Relaxed crystal structures

MnRhSb (F-43m), relaxed in r2SCAN+rVV10:
{"group": "F-43m", "cell": {"a": 6.077}, "sites": [["Mn", "4a", 0, 0, 0], ["Rh", "4c", 0.25, 0.25, 0.25], ["Sb", "4b", 0.5, 0.5, 0.5]]}

MnPdBi (F-43m), relaxed in r2SCAN+rVV10:
{"group": "F-43m", "cell": {"a": 6.337}, "sites": [["Mn", "4a", 0, 0, 0], ["Pd", "4c", 0.25, 0.25, 0.25], ["Bi", "4b", 0.5, 0.5, 0.5]]}

MnPd2Bi (Fm-3m), relaxed in r2SCAN+rVV10:
{"group": "Fm-3m", "cell": {"a": 6.551}, "sites": [["Mn", "4a", 0, 0, 0], ["Pd", "8c", 0.25, 0.25, 0.25], ["Bi", "4b", 0.5, 0.5, 0.5]]}

Rh2MnAl (Fm-3m), relaxed in r2SCAN+rVV10:
{"group": "Fm-3m", "cell": {"a": 5.995}, "sites": [["Mn", "4a", 0, 0, 0], ["Rh", "8c", 0.25, 0.25, 0.25], ["Al", "4b", 0.5, 0.5, 0.5]]}

ScMnRh2 (Fm-3m), relaxed in r2SCAN+rVV10:
{"group": "Fm-3m", "cell": {"a": 6.22}, "sites": [["Mn", "4a", 0, 0, 0], ["Rh", "8c", 0.25, 0.25, 0.25], ["Sc", "4b", 0.5, 0.5, 0.5]]}

MnRhBi2 (P-3m1), relaxed in r2SCAN+rVV10:
{"group": "P-3m1", "cell": {"a": 4.364, "c": 5.41}, "sites": [["Mn", "1a", 0, 0, 0], ["Rh", "1b", 0, 0, 0.5], ["Bi", "2d", "1/3", "2/3", 0.2763]]}

Li3MnBi2 (I-42d), relaxed in r2SCAN+rVV10:
{"group": "I-42d", "cell": {"a": 6.617, "c": 13.03}, "sites": [["Mn", "4a", 0, 0, 0], ["Li", "4b", 0, 0, 0.5], ["Li", "8c", 0, 0, 0.254], ["Bi", "8d", 0.2365, 0.25, 0.125]]}

Mn4Rh3Te4 (I-42m), relaxed in r2SCAN+rVV10:
{"group": "I-42m", "cell": {"a": 6.041, "c": 12.111}, "sites": [["Rh", "2b", 0, 0, 0.5], ["Rh", "4d", 0, 0.5, 0.25], ["Mn", "8i", 0.2398, 0.2398, 0.1201], ["Te", "8i", 0.2421, 0.2421, 0.8785]]}

Mn4Rh3Te4 (Amm2), relaxed in r2SCAN+rVV10:
{"group": "Amm2", "cell": {"a": 4.295, "b": 8.521, "c": 12.134}, "sites": [["Rh", "2a", 0, 0, 0.5], ["Rh", "4e", 0.5, 0.2465, 0.2518], ["Mn", "2b", 0.5, 0, 0.1198], ["Mn", "2b", 0.5, 0, 0.6274], ["Mn", "4d", 0, 0.2376, 0.8805], ["Te", "2b", 0.5, 0, 0.8842], ["Te", "2b", 0.5, 0, 0.3776], ["Te", "4d", 0, 0.2418, 0.1233]]}

Mn3Rh4Sb3 (Imm2), relaxed in r2SCAN+rVV10:
{"group": "Imm2", "cell": {"a": 4.345, "b": 13.017, "c": 6.085}, "sites": [["Rh", "2a", 0, 0, 0.0056], ["Rh", "4d", 0, 0.3429, -0.0099], ["Rh", "2a", 0, 0, 0.5], ["Mn", "2b", 0, 0.5, 0.7347], ["Mn", "4d", 0, 0.1716, 0.7495], ["Sb", "2b", 0, 0.5, 0.2664], ["Sb", "4d", 0, 0.1747, 0.2357]]}

Mn3Rh4Sb3 (P-3m1), relaxed in r2SCAN+rVV10:
{"group": "P-3m1", "cell": {"a": 4.323, "c": 10.7}, "sites": [["Mn", "1a", 0, 0, 0], ["Mn", "2d", "1/3", "2/3", 0.6766], ["Sb", "1b", 0, 0, 0.5], ["Sb", "2d", "1/3", "2/3", 0.1748], ["Rh", "2d", "1/3", "2/3", 0.9203], ["Rh", "2d", "1/3", "2/3", 0.4231]]}
